Relaxed point defects in NaNbTe2 (P63/mmc)

Each is one defect in a periodic cell, named by the atoms that it adds and removes. Nearby atoms may have rearranged, and its site needn't be the most stable one. Unless it was free, the lattice is the bulk crystal's, which may come from another functional.

One interstitial Te atom (Na14Nb14Te29, charge -3, atomic moments summing to 0.8 μB), loosely relaxed in r2SCAN+rVV10:
57
Lattice="7.6016 6.5831 0 -1.9004 9.8747 0 0 0 16.0234" pbc="T T T"
Na 0.078 6.628 0.036
Na 3.899 6.512 0.072
Na 5.505 9.938 0.082
Na 1.762 3.259 0.269
Te 2.432 12.126 1.239
Te -0.377 1.977 2.198
Te 1.913 5.658 2.191
Te 3.544 8.801 2.212
Te -0.012 8.966 2.219
Te 5.662 5.331 2.33
Te 5.896 11.991 2.356
Te 2.749 2.543 3.778
Nb 0.441 4.039 3.973
Nb 3.799 6.712 4.031
Nb 0.126 6.889 4.039
Nb 5.355 9.668 4.048
Nb 3.676 12.832 3.961
Nb 5.647 16.3 4.081
Nb 1.842 9.834 4.254
Te 5.617 5.253 5.724
Te 5.869 11.984 5.655
Te -0.234 2.029 5.843
Te 1.925 5.565 5.814
Te 3.689 8.657 5.986
Te -0.088 8.831 5.99
Te 2.318 11.848 6.346
Na 1.889 3.212 7.778
Na 3.861 6.439 8.01
Na 0.073 6.535 7.996
Na 7.51 6.569 8.032
Na 5.628 9.913 7.968
Na 4.069 13.22 8.134
Na 1.893 9.708 8.198
Te 0.073 4.335 10.196
Te 3.878 4.349 10.227
Te 5.743 7.682 10.222
Te 0.069 10.993 10.235
Te 1.983 7.623 10.26
Te 3.899 10.96 10.265
Te 5.824 14.272 10.26
Nb 1.956 3.304 12.008
Nb 0.105 6.487 11.993
Nb 3.893 6.537 11.996
Nb -1.839 9.926 11.984
Nb 1.98 9.859 12.003
Nb 5.798 9.858 12.008
Nb 3.893 13.162 12.012
Te 1.991 7.627 13.748
Te 5.875 14.306 13.689
Te 0.062 4.348 13.824
Te 3.877 4.382 13.786
Te 5.753 7.67 13.788
Te 0.062 10.991 13.764
Te 3.891 10.962 13.762
Na 4.26 13.508 15.816
Na 1.84 9.704 15.875
Na 0.029 0.034 16.004

Na in place of one Nb atom (Na15Nb13Te28, charge -2), relaxed in r2SCAN+rVV10:
56
Lattice="7.6016 6.5831 0 -1.9004 9.8747 0 0 0 16.0234" pbc="T T T"
Na 1.875 3.281 0.013
Na 3.838 6.576 0.018
Na 5.758 9.932 0.027
Na 1.925 9.814 0.054
Na 3.723 13.181 0.052
Na 5.696 16.451 0.233
Te 1.898 5.503 2.126
Te -0.003 2.356 2.2
Te 5.558 5.402 2.245
Te 0.128 8.69 2.214
Te 3.923 8.773 2.224
Te 1.816 11.99 2.244
Te 5.688 12.174 2.2
Na 0.008 0.029 4.004
Nb 1.918 3.473 4.004
Nb 0.103 6.437 4.005
Nb 3.629 6.585 4.004
Nb 2.066 9.804 4.004
Nb 5.672 10.065 4.005
Nb 3.71 13.026 4.005
Te -0.003 2.356 5.809
Te 5.558 5.403 5.763
Te 0.128 8.692 5.793
Te 3.923 8.772 5.785
Te 1.816 11.989 5.764
Te 5.687 12.175 5.808
Te 1.898 5.503 5.883
Na 5.697 16.452 7.779
Na 1.876 3.282 7.994
Na 0.007 6.62 8.013
Na 3.837 6.578 7.991
Na 1.924 9.814 7.954
Na 5.758 9.933 7.982
Na 3.722 13.181 7.955
Te 5.721 7.681 10.237
Te -0.009 10.956 10.231
Te 3.798 10.978 10.24
Te 5.689 14.276 10.236
Te -0.002 4.402 10.262
Te 3.791 4.383 10.254
Te 1.917 7.686 10.256
Nb 1.89 3.267 12.016
Nb -0.01 6.604 12.016
Nb 3.82 6.582 12.015
Nb -1.899 9.871 12.016
Nb 1.893 9.882 12.015
Nb 5.694 9.869 12.016
Nb 3.798 13.167 12.016
Te -0.003 4.402 13.77
Te 3.791 4.384 13.777
Te 1.918 7.686 13.775
Te 5.72 7.681 13.794
Te -0.009 10.956 13.8
Te 3.797 10.977 13.79
Te 5.689 14.276 13.796
Na 0.008 6.62 16.018

Na in place of one Nb atom (Na15Nb13Te28, charge -4), relaxed in r2SCAN+rVV10:
56
Lattice="7.6016 6.5831 0 -1.9004 9.8747 0 0 0 16.0234" pbc="T T T"
Na 1.884 3.282 0.022
Na -0.003 6.619 0.01
Na 3.822 6.578 0.027
Na 1.937 9.803 0.066
Na 5.754 9.941 0.072
Na 3.722 13.176 0.068
Na -0.001 0.002 0.238
Te 1.893 5.504 2.127
Te 0.015 2.34 2.2
Te 5.561 5.413 2.21
Te 0.115 8.705 2.193
Te 3.913 8.77 2.232
Te 1.831 11.987 2.242
Te 5.684 12.17 2.223
Nb 1.944 3.474 4.004
Nb 0.115 6.471 4.004
Nb 3.627 6.571 4.004
Na 7.593 6.59 4.004
Nb 2.04 9.802 4.005
Nb 5.693 10.031 4.004
Nb 3.699 13.064 4.004
Te 0.016 2.34 5.808
Te 5.561 5.414 5.798
Te 0.113 8.705 5.814
Te 3.914 8.769 5.777
Te 1.83 11.989 5.767
Te 5.683 12.171 5.785
Te 1.893 5.504 5.881
Na -0.001 0.001 7.772
Na 1.937 9.803 7.941
Na 5.757 9.939 7.937
Na 3.722 13.176 7.941
Na 1.883 3.283 7.987
Na -0.003 6.618 7.997
Na 3.823 6.579 7.982
Te 5.732 7.692 10.192
Te -0.003 10.944 10.225
Te 3.802 10.973 10.221
Te 5.677 14.288 10.22
Te -0.023 4.403 10.259
Te 3.785 4.382 10.265
Te 1.921 7.672 10.264
Nb 1.862 3.246 12.015
Nb -0.045 6.609 12.016
Nb 3.889 6.612 12.016
Nb 7.584 6.601 12.016
Nb 5.682 9.849 12.016
Nb 1.918 9.883 12.016
Nb 3.815 13.157 12.015
Te -0.022 4.403 13.774
Te 3.784 4.382 13.767
Te 1.922 7.672 13.767
Te 5.732 7.692 13.84
Te -0.003 10.945 13.806
Te 3.801 10.974 13.81
Te 5.677 14.287 13.811

Na in place of one Nb atom (Na15Nb13Te28, charge -1, atomic moments summing to 0.8 μB), relaxed in r2SCAN+rVV10:
56
Lattice="7.6016 6.5831 0 -1.9004 9.8747 0 0 0 16.0234" pbc="T T T"
Na 1.938 9.818 0.018
Na 5.74 9.934 0.002
Na 3.73 13.168 0.017
Na 7.599 6.583 0.167
Te 1.898 5.502 2.119
Te 0.001 2.349 2.189
Te 5.569 5.41 2.211
Te 0.12 8.703 2.19
Te 3.92 8.751 2.245
Te 5.677 12.179 2.228
Te 1.821 11.989 2.254
Na 0.007 0.019 4.004
Nb 1.9 3.463 4.004
Nb 0.121 6.494 4.004
Nb 3.658 6.514 4.005
Nb 2.011 9.775 4.004
Nb 5.725 10.035 4.005
Nb 3.681 13.102 4.004
Te 0.002 2.349 5.82
Te 5.57 5.41 5.797
Te 0.12 8.703 5.819
Te 3.92 8.751 5.765
Te 1.821 11.99 5.753
Te 5.676 12.18 5.781
Te 1.898 5.5 5.89
Na 7.598 6.583 7.843
Na 1.882 3.282 8.034
Na -0.003 6.614 8.042
Na 3.83 6.58 8.032
Na 1.938 9.82 7.99
Na 5.74 9.934 8.005
Na 3.729 13.168 7.991
Te 5.717 7.688 10.241
Te -0.002 10.96 10.237
Te 3.8 10.977 10.244
Te 5.692 14.272 10.24
Te -0.002 4.404 10.259
Te 3.792 4.384 10.258
Te 1.913 7.687 10.257
Nb 1.889 3.272 12.016
Nb -0.007 6.599 12.015
Nb 3.817 6.584 12.015
Nb -1.9 9.873 12.016
Nb 1.897 9.881 12.016
Nb 5.697 9.875 12.015
Nb 3.799 13.168 12.016
Te -0.003 4.404 13.772
Te 3.792 4.384 13.774
Te 1.912 7.686 13.774
Te 5.716 7.688 13.79
Te -0.002 10.96 13.795
Te 3.801 10.977 13.786
Te 5.693 14.272 13.791
Na 1.881 3.282 16
Na -0.003 6.614 15.991
Na 3.829 6.581 15.999

Na in place of one Nb atom (Na15Nb13Te28, charge -3, atomic moments summing to 0.8 μB), relaxed in r2SCAN+rVV10:
56
Lattice="7.6016 6.5831 0 -1.9004 9.8747 0 0 0 16.0234" pbc="T T T"
Na 1.885 3.283 0.029
Na 0.001 6.607 0.028
Na 3.826 6.582 0.04
Na 1.94 9.814 0.078
Na 5.749 9.945 0.069
Na 3.723 13.167 0.083
Na 7.595 6.581 0.239
Te 1.899 5.497 2.126
Te 0.011 2.335 2.188
Te 5.573 5.418 2.219
Te 0.112 8.71 2.186
Te 3.921 8.768 2.234
Te 1.819 11.983 2.24
Te 5.678 12.183 2.227
Na 0.008 0.016 4.004
Nb 1.931 3.466 4.004
Nb 0.131 6.479 4.004
Nb 3.638 6.563 4.004
Nb 2.036 9.79 4.004
Nb 5.706 10.045 4.004
Nb 3.672 13.066 4.004
Te 0.012 2.335 5.819
Te 5.573 5.417 5.79
Te 0.112 8.71 5.822
Te 3.92 8.768 5.774
Te 1.819 11.983 5.768
Te 5.678 12.183 5.782
Te 1.899 5.497 5.883
Na 7.594 6.582 7.77
Na 1.941 9.814 7.93
Na 5.75 9.945 7.938
Na 3.723 13.166 7.926
Na 1.886 3.282 7.98
Na 0.002 6.606 7.981
Na 3.826 6.583 7.969
Te 5.711 7.687 10.236
Te -0.006 10.956 10.234
Te 3.8 10.975 10.238
Te 5.69 14.27 10.234
Te -0.007 4.399 10.258
Te 3.794 4.383 10.253
Te 1.913 7.688 10.253
Nb 1.889 3.271 12.016
Nb -0.007 6.6 12.015
Nb 3.813 6.582 12.015
Nb 7.597 6.578 12.016
Nb 1.896 9.882 12.016
Nb 5.693 9.871 12.016
Nb 3.799 13.164 12.015
Te -0.008 4.4 13.774
Te 3.794 4.383 13.779
Te 1.912 7.687 13.779
Te 5.711 7.686 13.796
Te -0.006 10.956 13.797
Te 3.798 10.977 13.793
Te 5.69 14.27 13.797

Na in place of one Te atom (Na15Nb14Te27, charge +1), relaxed in r2SCAN+rVV10:
56
Lattice="7.6016 6.5831 0 -1.9004 9.8747 0 0 0 16.0234" pbc="T T T"
Na 0.019 6.578 0.023
Na 3.801 6.605 0.02
Na 1.886 9.88 0.016
Na 3.809 13.172 0.048
Na -0.045 2.2 1.758
Te 5.767 5.561 2.239
Te 3.881 8.794 2.243
Te 5.742 11.986 2.245
Te 1.796 12.088 2.237
Te 1.88 5.442 2.254
Te -0.035 8.852 2.256
Nb 0 6.593 3.998
Nb 3.841 6.6 4
Nb 1.898 9.9 3.998
Nb 3.802 13.177 3.977
Nb 0.008 0.095 4.095
Nb 1.815 3.252 4.073
Nb 5.751 9.839 4.096
Te 1.914 5.486 5.768
Te 5.718 5.477 5.775
Te 0.002 8.782 5.784
Te 3.794 8.786 5.787
Te 1.899 12.103 5.764
Te 5.696 12.078 5.774
Te -0.009 2.206 5.871
Na 1.907 3.314 8.044
Na 0.014 6.581 8.029
Na 3.811 6.6 8.03
Na 1.891 9.894 8.032
Na 5.683 9.897 8.044
Na 3.807 13.176 8.044
Na 5.7 16.453 8.045
Te -0.003 4.393 10.268
Te 3.801 4.421 10.253
Te 1.904 7.695 10.254
Te 5.709 7.7 10.265
Te -0.006 10.987 10.263
Te 3.785 10.976 10.253
Te 5.725 14.271 10.25
Nb 1.904 3.303 12.032
Nb 0.018 6.575 12.025
Nb 3.806 6.62 12.026
Nb 7.6 6.587 12.032
Nb 1.874 9.876 12.022
Nb 5.691 9.885 12.033
Nb 3.805 13.183 11.989
Te 3.749 11.02 13.75
Te 0.004 4.386 13.808
Te 3.851 4.431 13.756
Te 1.9 7.697 13.8
Te 5.713 7.704 13.81
Te -0.01 10.988 13.805
Te 5.705 14.221 13.756
Na 2.103 3.423 15.875
Na 5.48 10.011 15.86
Na 5.712 16.22 15.871

Na in place of one Te atom (Na15Nb14Te27, charge -1), relaxed in r2SCAN+rVV10:
56
Lattice="7.6016 6.5831 0 -1.9004 9.8747 0 0 0 16.0234" pbc="T T T"
Na 3.791 6.601 0.029
Na -0.003 6.588 0.068
Na 1.867 9.878 0.053
Na 3.815 13.134 0.083
Na 0.223 2.187 1.898
Te 1.87 5.458 2.246
Te 5.696 5.522 2.219
Te 3.82 8.765 2.229
Te 1.789 12.098 2.248
Te -0.088 8.86 2.254
Te 5.743 11.975 2.262
Nb 0.026 6.618 4.01
Nb 3.809 6.583 4.008
Nb 5.756 9.737 4.025
Nb 1.872 9.899 4.001
Nb 3.785 13.172 3.988
Nb 1.917 3.375 4.138
Nb 7.482 6.631 4.073
Te 5.713 12.03 5.733
Te 0.024 2.197 5.815
Te 5.682 5.45 5.809
Te 1.912 5.555 5.831
Te -0.033 8.798 5.783
Te 3.795 8.788 5.765
Te 1.926 12.068 5.797
Na 1.908 3.303 7.981
Na -0.03 6.598 7.982
Na 3.819 6.605 8.019
Na 7.594 6.588 7.993
Na 1.89 9.866 7.986
Na 5.712 9.874 7.977
Na 3.835 13.132 7.999
Te 0.005 4.382 10.244
Te 3.807 4.39 10.243
Te 1.891 7.682 10.246
Te 3.805 10.949 10.243
Te -0.003 10.975 10.25
Te 5.714 14.259 10.244
Te 5.714 7.69 10.255
Nb 1.899 3.29 12.026
Nb 0.004 6.56 12.019
Nb 3.803 6.594 12.008
Nb -1.898 9.868 12.025
Nb 1.889 9.87 12.016
Nb 5.714 9.878 12.028
Nb 3.812 13.149 11.996
Te 0.004 4.381 13.812
Te 3.849 4.411 13.755
Te 1.898 7.677 13.789
Te 5.707 7.685 13.796
Te -0.004 10.971 13.8
Te 3.778 10.981 13.778
Te 5.702 14.223 13.772
Na 2.081 3.423 15.895
Na 5.658 16.291 15.926
Na 5.581 9.921 15.963

Na in place of one Te atom (Na15Nb14Te27, charge -2, atomic moments summing to 2.2 μB), relaxed in r2SCAN+rVV10:
56
Lattice="7.6016 6.5831 0 -1.9004 9.8747 0 0 0 16.0234" pbc="T T T"
Na 1.899 9.881 0.046
Na 0.008 6.593 0.052
Na 3.797 6.586 0.052
Na 3.811 13.158 0.078
Na 0.024 2.173 2.044
Te 1.864 5.445 2.245
Te 5.729 5.522 2.24
Te -0.021 8.845 2.231
Te 3.867 8.78 2.231
Te 5.739 12.024 2.237
Te 1.847 12.078 2.241
Nb 0.002 6.632 4.008
Nb 3.788 6.589 4.008
Nb 1.924 9.872 4.006
Nb 3.817 13.16 4.011
Nb 1.973 3.33 4.107
Nb 5.623 9.926 4.103
Nb 5.698 16.367 4.107
Te -0.006 2.187 5.709
Te 1.888 5.53 5.805
Te 5.651 5.458 5.819
Te 0.043 8.776 5.826
Te 3.771 8.755 5.818
Te 1.949 12.047 5.813
Te 5.719 12.126 5.818
Na 1.875 3.277 7.928
Na 7.592 6.614 7.939
Na 5.732 9.858 7.934
Na 0.002 6.602 8.009
Na 3.792 6.58 8.007
Na 1.915 9.876 8.009
Na 3.807 13.163 8.01
Te -0.001 4.375 10.229
Te 3.788 4.378 10.235
Te 1.897 7.681 10.231
Te 5.712 7.686 10.238
Te -0.005 10.977 10.227
Te 3.822 10.956 10.231
Te 5.696 14.278 10.234
Nb 0.01 0.009 12.016
Nb 1.888 3.28 12.018
Nb -0.001 6.574 11.989
Nb 3.795 6.581 11.987
Nb 1.898 9.873 11.99
Nb 5.716 9.869 12.021
Nb 3.796 13.152 11.991
Te 0.001 4.399 13.79
Te 3.819 4.4 13.764
Te 1.901 7.679 13.774
Te 5.693 7.67 13.782
Te 0.009 10.963 13.789
Te 3.786 10.98 13.77
Te 5.699 14.237 13.764
Na 1.977 3.344 15.956
Na 5.629 9.924 15.961
Na 5.689 16.358 15.95

Nb in place of one Na atom (Na13Nb15Te28, charge +2, atomic moments summing to 1.6 μB), relaxed in r2SCAN+rVV10:
56
Lattice="7.6016 6.5831 0 -1.9004 9.8747 0 0 0 16.0234" pbc="T T T"
Na 1.909 3.319 0.001
Na 0.025 6.564 0.001
Na 3.775 6.576 0.002
Te -0.002 2.174 2.102
Te 5.726 5.503 2.103
Te -0.02 8.795 2.1
Te 1.905 5.485 2.186
Te 3.789 8.78 2.165
Te 1.912 12.079 2.164
Te 5.707 12.062 2.165
Nb 0.004 0.008 3.895
Nb 1.906 3.272 3.917
Nb -0.013 6.601 3.914
Nb 3.826 6.596 3.917
Nb 1.884 9.895 3.913
Nb 5.699 9.863 3.917
Nb 3.822 13.184 3.916
Te -0.001 2.188 5.68
Te 1.902 5.485 5.678
Te 5.715 5.495 5.682
Te -0.007 8.787 5.678
Te 3.789 8.782 5.687
Te 1.91 12.08 5.691
Te 5.706 12.063 5.688
Na 0.002 0.001 8.003
Na 1.892 3.29 7.998
Na 0.006 6.595 7.998
Na 3.808 6.577 7.997
Na 1.895 9.886 8.012
Na 5.697 9.866 8.012
Na 3.815 13.169 8.012
Te -0.001 4.398 10.322
Te 3.798 4.383 10.318
Te 1.915 7.681 10.323
Te 5.713 7.673 10.331
Te -0.01 10.964 10.328
Te 3.803 10.974 10.335
Te 5.706 14.274 10.33
Nb 1.884 3.277 12.093
Nb 0.007 6.599 12.093
Nb 3.821 6.567 12.096
Nb -1.9 9.87 12.116
Nb 1.879 9.865 12.095
Nb 5.719 9.859 12.097
Nb 3.799 13.189 12.094
Te 0 4.4 13.844
Te 3.793 4.383 13.845
Te 1.919 7.679 13.845
Te 3.803 10.976 13.827
Te 5.724 7.665 13.911
Te -0.021 10.959 13.908
Te 5.708 14.288 13.909
Nb 0.002 0.002 16.017
Na 1.932 9.883 16.01
Na 5.682 9.897 16.01
Na 3.796 13.145 16.01

Nb in place of one Na atom (Na13Nb15Te28, charge -2), loosely relaxed in r2SCAN+rVV10:
56
Lattice="7.6016 6.5831 0 -1.9004 9.8747 0 0 0 16.0234" pbc="T T T"
Na 0 6.621 0.01
Na 3.843 6.571 0.012
Te -0.008 2.178 2.076
Te 5.776 5.52 2.095
Te -0.023 8.805 2.077
Te 1.928 5.491 2.219
Te 3.785 8.806 2.178
Te 1.917 12.103 2.197
Te 5.726 12.057 2.186
Nb 0.03 0.028 3.906
Nb 1.867 3.248 3.947
Nb -0.008 6.639 3.94
Nb 3.874 6.636 3.939
Nb 5.715 9.842 3.948
Nb 1.858 9.901 3.945
Nb 3.865 13.2 3.943
Te -0.003 2.181 5.739
Te 1.927 5.497 5.69
Te 5.747 5.509 5.706
Te -0.009 8.808 5.728
Te 3.786 8.807 5.731
Te 1.921 12.101 5.716
Te 5.733 12.062 5.721
Na 0.002 0.002 8.005
Na 1.894 3.301 7.999
Na 0.026 6.579 7.986
Na 3.812 6.567 7.987
Na 1.895 9.894 8.024
Na 5.681 9.881 8.023
Na 3.815 13.159 8.007
Te -0.026 4.398 10.289
Te 3.786 4.361 10.293
Te 1.918 7.653 10.28
Te 5.711 7.652 10.283
Te -0.04 10.952 10.305
Te 3.783 10.965 10.319
Te 5.708 14.279 10.271
Nb 1.842 3.262 12.069
Nb -0.01 6.619 12.063
Nb 3.842 6.56 12.065
Nb 7.575 6.559 12.103
Nb 1.837 9.825 12.069
Nb 5.716 9.821 12.071
Nb 3.839 13.213 12.064
Te -0.021 4.406 13.825
Te 3.79 4.361 13.814
Te 1.918 7.657 13.834
Te 3.78 10.968 13.792
Te 5.722 7.654 13.932
Te -0.066 10.939 13.913
Te 5.714 14.285 13.934
Nb 0.001 0.004 16.018
Na 1.865 3.273 16.019
Na 5.701 9.84 16.004
Na 1.859 9.895 16.003
Na 3.84 13.187 16.014

Nb in place of one Na atom (Na13Nb15Te28, charge +1, atomic moments summing to 2.4 μB), relaxed in r2SCAN+rVV10:
56
Lattice="7.6016 6.5831 0 -1.9004 9.8747 0 0 0 16.0234" pbc="T T T"
Na 1.895 3.299 0.002
Na 0.013 6.588 0.001
Na 3.798 6.573 0.003
Te -0.004 2.157 2.134
Te 5.739 5.505 2.132
Te -0.031 8.806 2.132
Te 1.9 5.486 2.197
Te 3.785 8.783 2.18
Te 1.918 12.083 2.18
Te 5.706 12.057 2.181
Nb 1.908 3.272 3.936
Nb -0.017 6.602 3.936
Nb 3.826 6.598 3.936
Nb 1.887 9.898 3.936
Nb 5.698 9.86 3.938
Nb 3.828 13.182 3.94
Nb 0.002 0.003 3.957
Te 0 2.196 5.713
Te 1.901 5.486 5.694
Te 5.706 5.489 5.718
Te 0.001 8.785 5.714
Te 3.792 8.782 5.709
Te 1.909 12.08 5.714
Te 5.707 12.061 5.711
Na 0.002 0.001 8.006
Na 1.897 3.297 7.998
Na 0.009 6.589 7.997
Na 3.802 6.578 7.996
Na 1.905 9.885 8.013
Na 5.695 9.874 8.013
Na 3.811 13.163 8.014
Te -0.001 4.4 10.299
Te 3.798 4.383 10.297
Te 1.915 7.681 10.301
Te 5.702 7.679 10.297
Te 0 10.971 10.297
Te 3.805 10.973 10.318
Te 5.707 14.264 10.299
Nb 1.878 3.28 12.071
Nb 0.01 6.601 12.072
Nb 3.818 6.564 12.074
Nb 7.6 6.583 12.054
Nb 1.881 9.862 12.076
Nb 5.724 9.86 12.075
Nb 3.797 13.188 12.075
Te -0.001 4.406 13.83
Te 3.789 4.379 13.83
Te 1.922 7.677 13.831
Te 3.806 10.974 13.813
Te 5.733 7.657 13.878
Te -0.033 10.953 13.874
Te 5.711 14.303 13.875
Nb 0.002 0.002 16.016
Na 1.906 9.888 16.006
Na 5.691 9.874 16.009
Na 3.814 13.16 16.004

Nb in place of one Na atom (Na13Nb15Te28, charge -1, atomic moments summing to 0.8 μB), relaxed in r2SCAN+rVV10:
56
Lattice="7.6016 6.5831 0 -1.9004 9.8747 0 0 0 16.0234" pbc="T T T"
Na 1.862 3.257 0
Na 3.854 6.572 0.003
Te -0.002 2.143 2.123
Te 5.776 5.527 2.117
Te -0.052 8.818 2.113
Te 1.911 5.496 2.191
Te 3.788 8.789 2.182
Te 1.919 12.092 2.183
Te 5.715 12.067 2.183
Nb 1.904 3.278 3.937
Nb -0.009 6.619 3.936
Nb 3.847 6.6 3.937
Nb 1.88 9.901 3.938
Nb 5.707 9.867 3.941
Nb 3.832 13.194 3.942
Nb 0.014 0.011 3.969
Te 0.004 2.207 5.721
Te 1.909 5.498 5.695
Te 5.716 5.493 5.724
Te 0.012 8.786 5.726
Te 3.796 8.788 5.714
Te 1.915 12.086 5.715
Te 5.717 12.073 5.718
Na 0.002 0.001 8.004
Na 1.902 3.307 7.994
Na 0.015 6.577 7.999
Na 3.794 6.578 7.994
Na 1.914 9.883 8.014
Na 5.686 9.885 8.013
Na 3.807 13.154 8.015
Te -0.009 4.388 10.294
Te 3.792 4.374 10.294
Te 1.909 7.675 10.294
Te 5.693 7.674 10.284
Te -0.008 10.967 10.285
Te 3.797 10.964 10.316
Te 5.7 14.256 10.29
Nb 7.591 6.579 12.042
Nb 1.874 3.265 12.07
Nb -0.002 6.595 12.069
Nb 3.822 6.56 12.069
Nb 5.716 9.84 12.075
Nb 1.86 9.861 12.072
Nb 3.802 13.184 12.075
Te -0.009 4.395 13.827
Te 3.787 4.371 13.826
Te 1.918 7.672 13.828
Te 3.794 10.963 13.818
Te 5.751 7.641 13.897
Te -0.068 10.931 13.895
Te 5.71 14.322 13.888
Nb 0 0.004 16.019
Na -0.013 6.637 16.021
Na 5.718 9.824 16.013
Na 1.85 9.888 16.011
Na 3.844 13.205 16.009

Nb in place of one Te atom (Na14Nb15Te27, charge -3), relaxed in r2SCAN+rVV10:
56
Lattice="7.6016 6.5831 0 -1.9004 9.8747 0 0 0 16.0234" pbc="T T T"
Na 1.816 3.272 0.005
Na -0.052 6.627 0.013
Na 7.546 6.705 0.011
Na 1.886 9.901 0.042
Na 3.789 13.119 0.057
Na 6.072 9.707 0.3
Te 5.62 5.481 2.179
Te 1.838 5.56 2.174
Te 3.855 8.764 2.188
Te -0.103 8.882 2.175
Te 1.766 12.077 2.236
Te 5.719 12.082 2.234
Nb 0.655 1.833 2.767
Nb 5.851 9.808 3.885
Nb 3.748 6.581 3.997
Nb 0.03 6.692 4.001
Nb 1.869 9.825 3.969
Nb 3.727 13.204 4.005
Nb 2.004 3.599 4.134
Nb 5.526 16.197 4.112
Te 0.095 2.13 5.642
Te 3.876 8.821 5.697
Te 5.72 12.052 5.695
Te -0.01 8.781 5.837
Te 1.913 12.014 5.773
Te 5.528 5.424 5.908
Te 1.852 5.681 5.92
Na 1.91 3.306 7.885
Na 7.556 6.603 7.928
Na 1.934 9.849 7.945
Na 5.776 9.867 7.868
Na -0.098 6.621 8.007
Na 3.774 6.665 8.031
Na 3.807 13.089 7.958
Te -0.003 4.386 10.206
Te 3.782 4.372 10.224
Te 1.874 7.697 10.224
Te 5.695 7.703 10.225
Te -0.005 10.982 10.2
Te 3.823 10.96 10.206
Te 5.661 14.276 10.228
Nb -0.002 0.02 11.991
Nb 1.875 3.283 12
Nb -0.028 6.581 11.979
Nb 3.784 6.577 11.977
Nb 1.907 9.896 11.971
Nb 5.711 9.887 12.001
Nb 3.776 13.139 11.997
Te 1.882 7.697 13.744
Te -0.019 4.405 13.777
Te 3.783 4.389 13.772
Te 5.683 7.692 13.76
Te 0.007 10.964 13.761
Te 3.81 10.955 13.785
Te 5.673 14.273 13.764
Na 3.768 6.604 16.012

Nb in place of one Te atom (Na14Nb15Te27, charge -2, atomic moments summing to 0.8 μB), relaxed in r2SCAN+rVV10:
56
Lattice="7.6016 6.5831 0 -1.9004 9.8747 0 0 0 16.0234" pbc="T T T"
Na -0.043 6.619 0.001
Na 1.893 9.896 0.015
Na 3.779 13.134 0.029
Na 6.002 9.735 0.221
Te 1.832 5.532 2.194
Te 5.636 5.478 2.202
Te 3.845 8.78 2.203
Te -0.072 8.88 2.18
Te 1.755 12.08 2.223
Te 5.698 12.086 2.215
Nb 0.549 1.909 2.742
Nb 5.818 9.856 3.911
Nb 3.75 6.586 3.991
Nb -0.005 6.675 3.99
Nb 1.872 9.87 3.981
Nb 3.716 13.171 4.003
Nb 5.591 16.198 4.113
Nb 2.063 3.543 4.155
Te 0.087 2.138 5.646
Te 3.863 8.811 5.702
Te 5.71 12.069 5.711
Te 0.023 8.772 5.838
Te 1.935 12.013 5.827
Te 5.54 5.429 5.876
Te 1.845 5.67 5.899
Na 1.895 3.306 7.918
Na 7.562 6.604 7.931
Na 5.767 9.86 7.887
Na -0.079 6.609 8.03
Na 3.777 6.651 8.032
Na 1.943 9.838 7.987
Na 3.817 13.117 7.992
Te -0.006 4.382 10.211
Te 3.786 4.374 10.224
Te 1.881 7.689 10.226
Te 5.697 7.694 10.222
Te -0.003 10.975 10.203
Te 3.827 10.962 10.211
Te 5.669 14.28 10.226
Nb 1.881 3.282 11.995
Nb -0.026 6.582 11.978
Nb 3.788 6.576 11.979
Nb 7.597 6.599 11.991
Nb 1.91 9.888 11.974
Nb 5.707 9.875 11.999
Nb 3.783 13.145 11.995
Te 1.886 7.689 13.745
Te -0.016 4.405 13.763
Te 3.787 4.388 13.768
Te 5.683 7.683 13.759
Te 0.012 10.962 13.752
Te 3.813 10.957 13.779
Te 5.68 14.273 13.761
Na 1.801 3.265 15.99
Na 3.77 6.597 16.019
Na 7.562 6.707 16.017

Te in place of one Na atom (Na13Nb14Te29, charge -1), loosely relaxed in r2SCAN+rVV10:
56
Lattice="7.6016 6.5831 0 -1.9004 9.8747 0 0 0 16.0234" pbc="T T T"
Na -0.137 6.721 0.009
Te 4.979 15.269 0.013
Te 0.024 2.181 2.309
Te 1.923 5.522 2.269
Te 3.816 8.814 2.284
Te 1.887 12.082 2.326
Te 5.709 12.062 2.299
Te 0.055 8.831 2.368
Te 5.725 5.545 2.572
Nb 1.893 3.337 4.067
Nb 0.023 6.605 4.062
Nb 3.761 6.671 4.114
Nb 1.947 9.899 4.106
Nb 5.739 9.895 4.073
Nb 3.821 13.143 4.108
Nb -1.816 9.938 4.16
Te 1.895 5.512 5.836
Te 1.887 12.103 5.842
Te 5.736 12.088 5.839
Te 0.028 2.257 5.87
Te 5.703 5.513 5.869
Te 0.058 8.773 5.872
Te 3.846 8.835 5.864
Na 0.021 0.03 8.004
Na 1.928 3.332 8.006
Na 0.024 6.595 8.025
Na 3.801 6.609 7.988
Na 1.923 9.904 7.997
Na 5.715 9.922 8.018
Na 3.805 13.187 8
Te 5.674 7.722 10.134
Te 0.043 11.011 10.141
Te 5.719 14.273 10.136
Te 0.023 4.389 10.152
Te 3.794 4.423 10.175
Te 1.941 7.716 10.166
Te 3.783 10.989 10.158
Nb 0.007 0.087 11.846
Nb 1.905 3.298 11.938
Nb 0.074 6.574 11.888
Nb 3.807 6.603 11.944
Nb 1.893 9.888 11.942
Nb 5.698 9.913 11.896
Nb 3.772 13.166 11.905
Te 5.747 14.317 13.456
Te 5.722 7.757 13.635
Te -0.004 4.414 13.703
Te 3.798 4.381 13.711
Te 1.909 7.688 13.729
Te -0.033 10.975 13.7
Te 3.81 10.962 13.692
Na 1.832 3.25 16
Na 3.948 6.539 15.985
Na 1.75 9.835 16.007
Na 5.781 9.753 16.009
Na 3.606 12.782 16.011
